Relaxed structures: Al0.4375Ga0.5625As0.375P0.625/MgS on GaAs(110)

Each layer is strained to the substrate's lattice, and an alloy is one quasirandom cell.

A superlattice of the two layers (Al14As12Ga18Mg32P20S32), relaxed in r2SCAN:
128
Lattice="7.9917 0 0 0 11.302 0 0 0 31.4021" pbc="T T T"
P 1.999 4.358 0.943
P 5.993 4.357 0.943
Al 0 5.657 0.949
P 2.008 10.035 0.947
P 5.983 10.035 0.947
Ga 0 0.01 1.028
Ga 3.996 5.64 0.991
Ga 3.996 0.048 1.073
As 0 7.203 2.839
As 0.001 1.612 2.878
P 3.996 1.611 2.874
Ga 2.046 3.016 2.885
Ga 5.946 3.016 2.887
As 3.996 7.206 2.869
Ga 1.998 8.65 2.852
Ga 5.995 8.653 2.853
Ga 3.996 0.227 4.82
Al 0.002 5.713 4.803
As 2.01 10.069 4.847
Al 7.989 0.185 4.874
P 2.012 4.373 4.853
P 5.98 4.375 4.854
Al 3.995 5.752 4.866
As 5.98 10.069 4.853
P 0 1.596 6.774
P 3.996 1.594 6.768
Al 2.003 2.946 6.774
Al 5.989 2.946 6.774
P 3.999 7.194 6.765
As 7.99 7.199 6.754
Ga 2.052 8.597 6.81
Al 5.943 8.599 6.813
Ga 0.001 0.109 8.645
Ga 3.995 5.746 8.649
Ga 3.996 0.154 8.68
P 2.014 4.372 8.683
P 5.979 4.373 8.683
Al 0.002 5.698 8.682
P 2.012 10.065 8.684
P 5.979 10.066 8.686
As 0.003 1.586 10.609
P 3.995 1.587 10.595
Ga 2.051 2.991 10.622
Ga 5.943 2.988 10.621
As 0 7.197 10.608
As 3.997 7.201 10.615
Ga 1.999 8.646 10.589
Ga 5.994 8.65 10.596
Ga 3.999 0.236 12.547
Al 7.987 0.199 12.62
P 2.013 4.383 12.581
P 5.981 4.38 12.581
Al 0 5.717 12.564
Al 3.998 5.757 12.605
As 2.008 10.082 12.586
As 5.983 10.077 12.6
Al 2.002 2.88 14.431
Al 5.991 2.88 14.433
Ga 2.043 8.48 14.436
P 0 1.596 14.509
P 3.996 1.589 14.48
P 4.007 7.164 14.507
As 7.982 7.151 14.531
Al 5.949 8.514 14.485
S 2.012 4.093 16.431
S 5.982 4.097 16.43
Mg 3.994 5.575 16.446
S 2.008 9.78 16.446
S 5.982 9.778 16.437
Mg 0.008 11.237 16.407
Mg 3.986 11.254 16.401
Mg 0.004 5.529 16.508
Mg 2 2.656 18.442
Mg 5.991 2.659 18.441
Mg 1.999 8.333 18.44
Mg 5.992 8.325 18.443
S 3.997 1.262 18.472
S 7.99 1.262 18.47
S 0.001 6.924 18.508
S 3.995 6.923 18.482
S 1.998 4.091 20.423
S 5.993 4.092 20.424
S 1.998 9.748 20.434
S 5.994 9.747 20.43
Mg 0 5.501 20.478
Mg 3.995 5.502 20.459
Mg 0 11.154 20.457
Mg 3.995 11.153 20.458
S -0.001 1.276 22.439
S 3.996 1.275 22.442
Mg 1.998 2.683 22.424
Mg 5.993 2.683 22.424
S 3.995 6.925 22.441
Mg 1.998 8.336 22.428
Mg 5.993 8.336 22.426
S -0.001 6.928 22.454
S 1.998 4.099 24.412
S 5.993 4.099 24.413
Mg -0.001 5.507 24.438
Mg 3.995 5.508 24.43
S 1.998 9.755 24.413
S 5.993 9.755 24.412
Mg -0.001 11.162 24.43
Mg 3.995 11.164 24.436
S -0.001 1.272 26.422
S 3.995 1.269 26.434
Mg 1.998 2.678 26.401
Mg 5.992 2.678 26.401
S -0.001 6.925 26.425
S 3.995 6.922 26.419
Mg 1.999 8.332 26.398
Mg 5.992 8.332 26.398
S 1.998 4.094 28.381
S 5.993 4.094 28.381
Mg 0 5.493 28.405
Mg 3.995 5.497 28.407
S 1.996 9.746 28.378
S 5.994 9.746 28.377
Mg 0 11.15 28.412
Mg 3.995 11.149 28.43
S 0 1.286 30.405
S 3.996 1.289 30.429
Mg 1.999 2.734 30.422
Mg 5.992 2.734 30.422
S 0 6.936 30.41
S 3.996 6.945 30.394
Mg 2.006 8.405 30.424
Mg 5.985 8.405 30.423
